Relaxed structures from a DFT study of these cases:
- N on Si's site with added H near the interface of Al2O3 on Si(001)
- N on Si's site near the interface of Al2O3 on Si(001)

They can include metastable forms and reference structures, such as a clean host or a free molecule. Learned potentials proposed many of the starting structures, and made any amorphous part.

A periodic cell (Al54H5NO93Si103, charge -2), relaxed in r2SCAN:
256
Lattice="10.8885 0 0 0 10.8885 0 0.0498 0.3116 31.9149" pbc="T T T"
O 1.455 4.254 0.001
O 4.046 7.097 0.077
Si 8.366 2.586 0.536
Si 0.241 5.303 0.513
Si 5.115 5.925 0.523
Si 6.006 10.438 0.481
Si 7.736 8.768 0.614
Si 10.697 0.442 0.672
Si 2.564 3.198 0.672
Si 3.054 8.258 0.691
Si 6.867 1.345 1.822
Si 1.393 6.968 1.784
Si 6.815 6.976 1.822
Si 1.437 1.554 1.936
Si 9.573 4.166 1.858
Si 9.502 9.691 1.854
Si 4.109 4.342 1.962
Si 4.318 9.68 1.984
Si 5.519 2.844 3.138
Si 8.214 5.592 3.147
Si 2.849 0.16 3.216
Si 0.043 8.314 3.152
Si 8.215 0.139 3.309
Si 0.015 2.856 3.305
Si 2.716 5.663 3.289
Si 5.553 8.271 3.356
Si 6.866 4.217 4.53
Si 9.572 6.957 4.545
Si 1.426 9.673 4.532
Si 4.164 1.54 4.585
Si 1.394 4.249 4.622
Si 9.569 1.491 4.653
Si 4.118 6.956 4.654
Si 6.9 9.652 4.675
Si 0.074 0.12 5.941
Si 5.502 5.562 5.937
Si 5.513 0.162 5.966
Si 2.779 2.879 5.952
Si 8.202 2.877 5.957
Si 0.034 5.608 5.956
Si 2.764 8.336 5.962
Si 8.261 8.296 5.985
Si 1.414 1.493 7.3
Si 6.864 1.518 7.349
Si 4.151 4.219 7.316
Si 9.575 4.227 7.31
Si 6.868 6.938 7.302
Si 1.423 6.952 7.321
Si 4.142 9.681 7.312
Si 9.63 9.655 7.335
Si 2.783 0.146 8.652
Si 8.257 0.137 8.679
Si 0.042 2.847 8.673
Si 5.487 2.884 8.701
Si 2.798 5.583 8.678
Si 8.218 5.58 8.653
Si 0.087 8.301 8.699
Si 5.51 8.31 8.672
Si 4.122 1.488 10.021
Si 1.421 4.208 10.024
Si 6.878 4.251 10.039
Si 9.595 6.917 10.007
Si 1.466 9.663 10.039
Si 6.881 9.675 10.034
Si 9.572 1.507 10.083
Si 4.167 6.936 10.059
Si 0.098 0.117 11.389
Si 5.579 0.243 11.356
Si 2.758 2.829 11.393
Si 8.12 2.833 11.419
Si 0.052 5.558 11.381
Si 5.563 5.611 11.445
Si 2.819 8.304 11.418
Si 8.243 8.261 11.358
Si 4.209 4.14 12.701
Si 9.53 4.208 12.706
Si 9.681 9.538 12.674
Si 4.269 9.707 12.654
Si 1.394 1.486 12.807
Si 1.444 6.886 12.751
Si 6.978 1.372 12.857
Si 6.945 6.983 12.855
H 8.844 10.362 13.572
Si 2.864 5.486 14.002
Si 2.893 10.977 14.04
Si 10.678 2.731 14.098
Si 5.533 2.794 14.114
Si 0.055 8.211 14.13
Si 5.706 8.566 14.129
Si 8.297 5.545 14.221
Si 4.249 7.029 15.199
Si 1.363 4.115 15.299
Si 1.47 9.644 15.334
N 8.092 0.208 15.402
Si 4.127 1.472 15.545
Si 6.845 4.167 15.534
Si 9.284 1.342 15.719
Si 9.623 6.93 15.675
Si 7.029 9.88 15.853
Si 0.48 0.557 16.412
Si 2.151 2.262 16.532
Si 5.721 5.913 16.612
Si 2.719 8.109 16.568
Si 0.543 5.772 16.716
Si 7.936 2.727 17.115
O 1.65 6.947 17.107
Si 8.007 8.103 17.066
Si 5.57 0.433 17.158
O 6.865 6.909 17.316
O 6.832 1.505 17.661
H 4.89 5.4 17.725
O 3.582 8.71 17.787
H 0.335 0.233 17.873
O 2.171 2.353 18.212
O 0.444 5.045 18.198
O 8.27 3.389 18.541
O 8.549 8.671 18.491
O 5.128 0.374 18.816
Al 1.591 0.835 19.24
Al 1.066 3.61 19.21
O 1.571 9.997 19.349
Al 6.96 0.906 19.452
Al 3.693 8.302 19.45
O 8.739 0.621 19.633
O 2.504 4.653 19.593
O 5.408 7.655 19.597
O 0.326 2.045 19.678
Al 1.153 6.032 19.73
O 5.438 4.702 19.846
O 7.905 5.646 19.883
Al 6.244 6.194 19.983
O 2.242 7.453 20.014
Al 8.63 9.652 19.957
O 10.694 7.199 20.124
Al 7.584 3.806 20.165
O 6.562 2.309 20.388
Al 0.857 8.761 20.373
O 6.888 10.177 20.383
Al 4.376 0.2 20.454
O 2.846 1.071 20.516
Al 9.807 1.626 20.621
Al 3.907 4.428 20.566
O 0.284 4.661 20.571
Al 9.104 6.665 20.702
O 4.245 9.389 20.757
O 10.174 9.639 20.813
Al 5.994 8.712 20.997
O 8.075 8.129 21.127
O 9.053 3.158 21.194
O 4.11 3.051 21.65
O 6.089 6.647 21.768
O 5.181 0.74 21.963
O 3.398 5.504 21.998
O 10.58 0.953 22.055
Al 2.786 1.916 22.058
Al 5.824 2.511 22.091
O 6.909 4.075 22.084
Al 10.407 4.44 22.124
O 1.367 9.209 22.135
O 9.074 5.716 22.242
O 1.499 3.116 22.403
Al 10.644 10.055 22.515
Al 4.642 6.477 22.736
O 6.193 9.143 22.773
O 7.34 1.68 22.95
Al 8.201 8.461 22.905
Al 6.644 10.938 22.912
Al 8.306 3.129 22.987
Al 2.158 4.655 22.96
O 0.703 5.612 23.051
Al 7.217 5.596 23.092
O 9.986 8.328 23.205
O 2.162 0.899 23.342
O 3.97 7.959 23.291
O 8.329 10.232 23.27
Al 2.42 8.765 23.42
Al 0.409 1.837 23.508
O 10.05 3.193 23.469
Al 10.892 6.997 23.938
O 5.27 2.749 23.984
O 5.475 5.593 23.984
O 7.646 7.161 23.97
O 7.932 4.366 24.324
Al 4.974 9.182 24.286
O 10.746 10.831 24.254
O 2.977 4.148 24.423
O 5.716 10.835 24.524
O 1.456 7.834 24.582
Al 4.736 4.231 24.702
O 3.182 9.754 24.748
Al 9.129 10.497 24.84
Al 2.12 0.456 25.089
Al 5.056 1.434 25.094
O 1.023 2.075 25.304
O 10.241 6.176 25.36
Al 8.862 5.079 25.594
O 3.428 1.586 25.71
Al 7.392 7.691 25.651
O 5.705 8.299 25.662
O 8.543 9.062 25.715
Al 2.301 3.18 25.847
O 8.557 0.626 26.192
Al 2 8.46 26.189
O 1.415 10.235 26.438
O 4.482 4.364 26.484
O 1.839 4.934 26.54
O 7.715 6.115 26.455
O 5.864 2.033 26.565
O 9.866 4.241 26.814
O 3.463 7.452 26.766
Al 0.276 5.765 26.909
Al 3.377 5.718 27.061
Al 7.347 1.391 27.17
O 0.796 7.54 27.18
Al 5.176 8.124 27.424
Al 8.218 9.77 27.372
O 2.723 2.918 27.736
Al 4.713 2.882 27.672
O 7.244 8.308 27.702
Al 0.396 10.875 27.746
Al 9.668 2.992 27.991
O 9.926 9.737 27.97
O 7.955 2.67 28.168
Al 7.61 6.608 28.179
O 7.04 10.909 28.211
O 10.602 1.53 28.336
O 5.648 6.559 28.267
O 4.669 9.446 28.373
O 9.434 6.902 28.529
Al 10.64 8.146 28.482
O 0.514 5.247 28.677
O 4.418 1.372 28.769
O 3.308 5.296 28.847
Al 2.689 1.559 28.942
O 5.593 3.792 28.946
Al 1.898 4.211 28.89
O 1.795 10.953 28.921
Al 5.442 10.772 29.115
O 7.956 5.24 29.292
Al 4.994 5.413 29.416
Al 7.274 3.654 29.524
Al 9.81 5.423 29.615
O 9.905 3.532 29.675
O 1.631 2.701 29.889
O 0.572 8.593 29.879
Al 10.836 2.085 30.186
Al 1.411 9.953 30.369
O 5.701 10.933 30.826
O 0.4 0.435 31.017
O 5.539 5.555 31.024
O 7.539 3.162 31.135
H 8.19 8.705 31.136
O 10.296 6.032 31.157
H 3.428 2.892 31.499
O 2.651 9.619 31.465
O 9.785 1.987 31.858

A periodic cell (Al54H5NO93Si103, charge -1, net moment 1 μB), relaxed in r2SCAN:
256
Lattice="10.8885 0 0 0 10.8885 0 0.0498 0.3116 31.9149" pbc="T T T"
O 1.481 4.228 0.03
O 4.065 7.071 0.111
Si 0.264 5.274 0.54
Si 5.135 5.898 0.546
Si 6.034 10.407 0.51
Si 8.387 2.558 0.569
Si 7.768 8.74 0.648
Si 10.722 0.418 0.697
Si 2.59 3.172 0.703
Si 3.071 8.229 0.727
Si 1.419 6.931 1.827
Si 6.84 6.946 1.849
Si 6.905 1.305 1.869
Si 9.599 4.137 1.891
Si 9.534 9.665 1.89
Si 1.464 1.528 1.966
Si 4.14 4.314 1.994
Si 4.345 9.65 2.015
Si 2.88 0.135 3.244
Si 5.549 2.814 3.17
Si 8.242 5.567 3.176
Si 0.074 8.286 3.19
Si 0.045 2.827 3.337
Si 2.75 5.631 3.33
Si 8.262 0.099 3.365
Si 5.584 8.24 3.387
Si 4.195 1.508 4.62
Si 6.9 4.191 4.563
Si 9.601 6.926 4.58
Si 1.464 9.647 4.567
Si 9.621 1.46 4.707
Si 1.428 4.214 4.662
Si 4.156 6.925 4.694
Si 6.937 9.604 4.725
Si 0.135 0.097 5.992
Si 5.548 0.135 5.988
Si 2.818 2.842 5.989
Si 8.239 2.848 5.981
Si 5.541 5.532 5.973
Si 0.063 5.58 5.98
Si 8.297 8.238 6.039
Si 2.804 8.312 5.987
Si 4.187 4.189 7.347
Si 9.611 4.189 7.336
Si 1.457 6.928 7.333
Si 4.191 9.654 7.338
Si 1.49 1.458 7.376
Si 6.897 1.492 7.374
Si 6.91 6.87 7.377
Si 9.657 9.638 7.356
Si 2.892 0.118 8.724
Si 8.285 0.122 8.697
Si 0.074 2.817 8.696
Si 5.529 2.85 8.729
Si 8.258 5.486 8.725
Si 2.831 5.561 8.677
Si 0.12 8.284 8.691
Si 5.551 8.29 8.696
Si 1.462 4.184 10.022
Si 9.636 6.893 9.991
Si 1.513 9.632 10.03
Si 4.238 1.478 10.13
Si 9.603 1.473 10.115
Si 6.899 4.144 10.146
Si 4.206 6.905 10.053
Si 6.928 9.659 10.071
Si 0.1 5.564 11.344
Si 8.283 8.221 11.336
Si 2.79 2.82 11.402
Si 2.838 8.257 11.388
Si 0.158 10.987 11.366
Si 5.676 0.175 11.515
Si 5.59 5.598 11.453
Si 8.203 2.743 11.573
Si 9.74 9.504 12.613
Si 4.194 4.176 12.697
Si 9.55 4.297 12.688
Si 1.47 6.873 12.73
Si 4.211 9.68 12.659
Si 1.406 1.492 12.797
Si 6.955 6.993 12.842
Si 6.919 1.437 13.225
H 8.898 10.333 13.5
Si 10.727 2.844 14.017
Si 2.857 5.502 14.018
Si 2.865 10.98 14.038
Si 0.103 8.211 14.082
Si 5.65 8.545 14.077
Si 8.3 5.596 14.217
Si 5.418 2.931 14.27
N 7.703 0.672 14.7
Si 4.181 7.074 15.215
Si 1.336 4.17 15.313
Si 1.415 9.684 15.336
Si 9.16 1.55 15.419
Si 6.934 10.101 15.548
Si 3.988 1.505 15.577
Si 6.82 4.324 15.599
Si 9.638 7.012 15.625
Si 0.211 0.536 16.314
Si 1.958 2.241 16.504
Si 5.772 6.16 16.619
Si 2.664 8.171 16.589
Si 0.503 5.83 16.718
Si 8.108 8.405 16.863
O 6.854 7.343 17.035
Si 5.529 0.519 17.1
Si 7.906 2.794 17.067
O 1.621 6.986 17.121
O 6.86 1.511 17.576
H 10.842 0.24 17.756
O 3.563 8.745 17.795
H 5.128 5.697 17.863
O 2.059 2.32 18.171
O 0.397 5.072 18.178
O 8.582 8.928 18.316
O 8.327 3.367 18.503
O 5.143 0.394 18.75
Al 0.982 3.634 19.213
Al 1.555 0.865 19.271
O 1.433 10.047 19.256
Al 6.966 0.917 19.414
Al 3.711 8.264 19.439
O 8.732 0.656 19.625
O 2.436 4.642 19.593
O 5.422 7.628 19.589
O 0.295 2.061 19.706
Al 1.114 6.058 19.72
O 5.338 4.704 19.831
O 7.865 5.628 19.843
Al 8.629 9.687 19.909
Al 6.197 6.146 20.041
O 2.215 7.478 19.983
Al 7.633 3.787 20.15
O 10.651 7.23 20.072
O 6.554 2.331 20.328
Al 0.818 8.796 20.338
O 6.88 10.178 20.305
Al 4.384 0.208 20.415
O 2.84 1.061 20.499
O 0.202 4.703 20.547
Al 3.837 4.422 20.578
Al 9.791 1.615 20.652
Al 9.085 6.638 20.684
O 4.25 9.396 20.697
O 10.139 9.653 20.812
Al 6.009 8.724 20.954
O 8.052 8.122 21.063
O 9.05 3.154 21.193
O 4.087 3.038 21.644
O 6.077 6.622 21.786
O 5.202 0.737 21.911
Al 2.753 1.92 22.049
O 3.365 5.506 22.004
O 10.574 0.944 22.068
Al 5.817 2.513 22.063
O 6.899 4.071 22.064
Al 10.402 4.437 22.134
O 1.355 9.221 22.103
O 9.046 5.705 22.221
O 1.469 3.136 22.367
Al 10.618 10.043 22.521
Al 4.621 6.468 22.748
O 6.195 9.144 22.728
O 7.34 1.676 22.907
Al 8.182 8.452 22.873
Al 6.643 10.938 22.902
Al 8.291 3.13 22.991
Al 2.138 4.652 22.982
O 0.684 5.613 23.047
Al 7.196 5.589 23.099
O 9.972 8.309 23.176
O 2.14 0.913 23.338
O 3.959 7.967 23.264
O 8.327 10.222 23.258
Al 2.405 8.775 23.402
Al 0.39 1.82 23.531
O 10.037 3.185 23.471
Al 10.878 6.996 23.948
O 5.276 2.735 23.974
O 5.455 5.579 23.989
O 7.63 7.163 23.956
O 7.92 4.363 24.319
Al 4.963 9.18 24.274
O 10.732 10.817 24.256
O 2.969 4.117 24.419
O 5.713 10.832 24.496
O 1.444 7.846 24.57
Al 4.728 4.208 24.708
O 3.183 9.77 24.71
Al 9.113 10.486 24.844
Al 2.126 0.449 25.091
Al 5.061 1.427 25.097
O 1.02 2.063 25.31
O 10.236 6.154 25.359
Al 8.856 5.058 25.601
O 3.43 1.577 25.707
Al 7.384 7.683 25.65
O 5.695 8.297 25.651
O 8.539 9.05 25.71
Al 2.301 3.167 25.865
O 8.542 0.619 26.187
Al 1.984 8.436 26.198
O 1.425 10.218 26.441
O 4.474 4.342 26.487
O 1.84 4.923 26.53
O 7.71 6.101 26.45
O 5.865 2.018 26.571
O 9.859 4.218 26.819
O 3.456 7.439 26.765
Al 0.273 5.736 26.915
Al 3.373 5.703 27.073
Al 7.347 1.376 27.19
O 0.784 7.515 27.177
Al 5.176 8.112 27.427
Al 8.218 9.751 27.376
Al 4.717 2.866 27.689
O 7.24 8.286 27.688
O 2.723 2.9 27.751
Al 0.408 10.852 27.763
Al 9.672 2.974 28.011
O 9.928 9.718 27.964
O 7.957 2.648 28.194
Al 7.61 6.585 28.181
O 7.045 10.887 28.222
O 10.61 1.51 28.349
O 5.645 6.541 28.269
O 4.678 9.429 28.389
O 9.432 6.882 28.542
Al 10.637 8.127 28.486
O 0.516 5.22 28.68
O 4.427 1.354 28.785
Al 1.901 4.19 28.924
O 3.309 5.279 28.857
O 1.807 10.931 28.936
Al 2.697 1.539 28.961
O 5.599 3.778 28.96
Al 5.452 10.751 29.141
O 7.96 5.219 29.302
Al 4.998 5.4 29.43
Al 7.278 3.635 29.556
Al 9.816 5.404 29.636
O 9.914 3.511 29.694
O 1.64 2.679 29.912
O 0.584 8.579 29.87
Al 10.844 2.061 30.208
Al 1.425 9.927 30.387
O 5.724 10.91 30.853
O 0.417 0.411 31.038
O 5.548 5.537 31.038
O 7.555 3.148 31.17
O 10.324 6.001 31.177
H 8.231 8.679 31.173
H 3.449 2.867 31.526
O 2.649 9.581 31.5
O 9.805 1.963 31.883

A periodic cell (Al54H5NO93Si103), relaxed in r2SCAN:
256
Lattice="10.8885 0 0 0 10.8885 0 0.0498 0.3116 31.9149" pbc="T T T"
O 1.423 4.211 0.055
O 4.005 7.065 0.118
Si 0.216 5.272 0.537
Si 5.084 5.898 0.537
Si 5.984 10.402 0.494
Si 8.351 2.561 0.55
Si 7.712 8.732 0.643
Si 10.676 0.425 0.678
Si 2.538 3.158 0.709
Si 3.018 8.23 0.728
Si 6.847 1.308 1.842
Si 1.36 6.934 1.822
Si 9.541 4.142 1.883
Si 6.779 6.947 1.85
Si 9.47 9.673 1.88
Si 1.405 1.522 1.972
Si 4.085 4.312 1.988
Si 4.292 9.653 2.007
Si 2.816 0.123 3.242
Si 5.492 2.804 3.157
Si 8.177 5.56 3.172
Si 10.892 8.287 3.179
Si 10.869 2.829 3.334
Si 2.685 5.627 3.322
Si 8.177 0.1 3.359
Si 5.515 8.239 3.383
Si 4.132 1.503 4.609
Si 6.832 4.179 4.551
Si 9.53 6.927 4.572
Si 1.387 9.643 4.558
Si 9.54 1.468 4.691
Si 1.36 4.215 4.66
Si 4.081 6.927 4.686
Si 6.849 9.602 4.728
Si 0.045 0.093 5.976
Si 5.45 0.117 6.012
Si 2.75 2.837 5.983
Si 8.167 2.853 5.991
Si 5.466 5.519 5.956
Si 10.88 5.582 5.986
Si 8.213 8.235 6.036
Si 2.713 8.303 5.988
Si 4.115 4.189 7.341
Si 9.575 9.633 7.347
Si 1.392 1.462 7.35
Si 6.823 1.479 7.362
Si 9.537 4.206 7.355
Si 1.37 6.936 7.355
Si 6.819 6.854 7.363
Si 4.056 9.644 7.371
Si 8.207 0.108 8.7
Si 0.021 2.831 8.699
Si 5.458 2.835 8.715
Si 2.751 5.554 8.687
Si 5.438 8.247 8.681
Si 0.018 8.295 8.722
Si 2.697 0.097 8.762
Si 8.176 5.508 8.757
Si 6.817 9.612 10.012
Si 4.096 1.476 10.057
Si 9.561 1.471 10.089
Si 6.841 4.109 10.137
Si 1.391 4.2 10.052
Si 4.104 6.886 10.083
Si 9.54 6.938 10.051
Si 1.299 9.645 10.159
Si 5.495 0.117 11.362
Si 2.728 2.809 11.414
Si 5.515 5.53 11.443
Si 10.902 5.582 11.375
Si 2.707 8.251 11.417
Si 8.155 8.27 11.407
Si 8.184 2.708 11.542
Si 10.79 0.115 11.575
Si 4.206 4.077 12.729
Si 9.529 4.254 12.726
Si 4.129 9.646 12.652
Si 1.368 1.497 12.838
Si 1.313 6.938 12.79
Si 6.864 6.915 12.825
Si 6.956 1.115 12.934
Si 9.176 9.753 12.921
N 7.788 10.6 13.76
Si 2.861 5.527 13.987
Si 5.51 8.403 14.048
Si 0.039 3.027 14.088
Si 2.844 10.975 14.066
Si 5.583 2.728 14.198
Si 8.275 5.578 14.218
Si 10.755 8.359 14.158
H 8.671 1.124 15.04
Si 4.119 7.011 15.246
Si 6.984 9.813 15.269
Si 1.54 4.233 15.387
Si 1.379 9.699 15.365
Si 4.121 1.449 15.564
Si 6.833 4.244 15.55
Si 9.672 1.958 15.734
Si 9.631 6.928 15.682
Si 0.516 0.657 16.467
Si 2.227 2.314 16.593
Si 5.722 6.048 16.606
Si 2.642 8.17 16.613
Si 0.549 5.81 16.766
Si 8.067 8.275 16.858
Si 5.737 0.495 16.986
Si 8.011 2.889 17.105
O 6.816 7.209 17.062
O 1.568 7.043 17.198
O 7.055 1.483 17.467
H 5.069 5.553 17.832
O 3.596 8.747 17.768
H 0.245 0.345 17.897
O 0.446 5.04 18.209
O 2.253 2.399 18.254
O 8.495 8.947 18.267
O 5.317 0.373 18.639
O 8.274 3.455 18.558
Al 1.656 0.876 19.281
Al 1.114 3.653 19.255
O 1.549 10.049 19.289
Al 7.07 0.945 19.365
Al 3.751 8.313 19.432
O 8.824 0.675 19.574
O 2.55 4.717 19.571
O 5.46 7.652 19.578
O 0.392 2.082 19.694
Al 1.196 6.08 19.742
O 5.467 4.707 19.844
O 7.924 5.681 19.853
Al 8.673 9.701 19.881
Al 6.264 6.196 20.04
O 2.279 7.507 20.004
O 10.71 7.232 20.068
Al 7.592 3.837 20.19
O 6.583 2.308 20.321
Al 0.883 8.807 20.349
O 6.945 10.236 20.326
Al 4.527 0.253 20.363
O 2.968 1.079 20.471
Al 9.858 1.655 20.622
Al 3.936 4.449 20.574
O 0.342 4.703 20.589
Al 9.135 6.68 20.689
O 4.332 9.452 20.657
O 10.188 9.657 20.774
Al 6.064 8.761 20.94
O 8.089 8.156 21.044
O 9.086 3.18 21.169
O 4.165 3.062 21.633
O 6.123 6.638 21.786
O 5.238 0.754 21.93
O 10.619 0.955 22.039
O 3.425 5.516 21.998
Al 2.873 1.895 22.05
Al 5.87 2.515 22.077
O 6.945 4.079 22.055
Al 10.438 4.475 22.13
O 1.388 9.229 22.103
O 9.098 5.732 22.215
O 1.574 3.102 22.373
Al 10.649 10.054 22.502
Al 4.666 6.492 22.748
O 6.249 9.156 22.719
O 7.39 1.691 22.909
Al 8.213 8.47 22.868
Al 6.695 10.95 22.898
Al 8.356 3.135 22.975
Al 2.19 4.65 22.962
O 0.736 5.615 23.054
Al 7.235 5.602 23.095
O 10.006 8.312 23.148
O 3.999 7.998 23.238
O 8.38 10.238 23.249
O 2.209 0.881 23.315
O 10.104 3.202 23.436
Al 2.437 8.793 23.403
Al 0.469 1.842 23.48
Al 10.916 7.006 23.936
O 7.672 7.173 23.947
O 5.314 2.748 23.97
O 5.5 5.592 23.984
O 10.785 10.814 24.236
O 7.975 4.371 24.297
Al 4.999 9.195 24.269
O 3.008 4.151 24.423
O 5.753 10.841 24.489
O 1.476 7.857 24.564
Al 4.768 4.223 24.704
O 3.216 9.761 24.735
Al 9.167 10.494 24.837
Al 2.152 0.452 25.076
Al 5.092 1.433 25.086
O 1.061 2.071 25.27
O 10.268 6.173 25.353
Al 8.889 5.075 25.589
Al 7.419 7.693 25.639
O 5.728 8.301 25.634
O 3.461 1.583 25.688
O 8.578 9.057 25.698
Al 2.335 3.169 25.841
O 8.579 0.619 26.184
Al 2.022 8.456 26.187
O 7.733 6.107 26.436
O 1.449 10.237 26.437
O 4.508 4.35 26.482
O 5.89 2.02 26.563
O 1.861 4.914 26.556
O 3.488 7.441 26.746
O 9.885 4.232 26.807
Al 0.296 5.757 26.91
Al 3.406 5.71 27.057
Al 7.372 1.377 27.175
O 0.821 7.532 27.176
Al 5.2 8.116 27.406
Al 8.245 9.76 27.361
O 2.749 2.892 27.726
Al 4.74 2.868 27.675
O 7.263 8.296 27.67
Al 0.423 10.867 27.746
Al 9.686 2.987 27.992
O 9.951 9.729 27.961
O 7.975 2.657 28.173
Al 7.626 6.594 28.165
O 7.067 10.894 28.215
O 10.63 1.527 28.331
O 5.668 6.55 28.261
O 4.692 9.433 28.364
O 9.45 6.891 28.523
Al 10.658 8.136 28.477
O 0.524 5.234 28.68
O 4.443 1.358 28.774
O 3.328 5.284 28.838
Al 2.713 1.545 28.947
Al 1.917 4.198 28.851
O 1.809 10.942 28.94
O 5.614 3.782 28.951
Al 5.464 10.755 29.114
O 7.969 5.231 29.292
Al 5.012 5.404 29.412
Al 7.295 3.641 29.53
Al 9.822 5.414 29.617
O 9.911 3.518 29.684
O 1.653 2.7 29.883
O 0.573 8.578 29.886
Al 10.859 2.079 30.18
Al 1.406 9.94 30.38
O 5.695 10.897 30.839
O 0.393 0.429 31.031
O 5.519 5.548 31.037
O 7.528 3.154 31.153
O 10.288 6.008 31.175
H 8.177 8.659 31.174
H 3.401 2.836 31.548
O 2.608 9.602 31.52
O 9.772 1.974 31.883
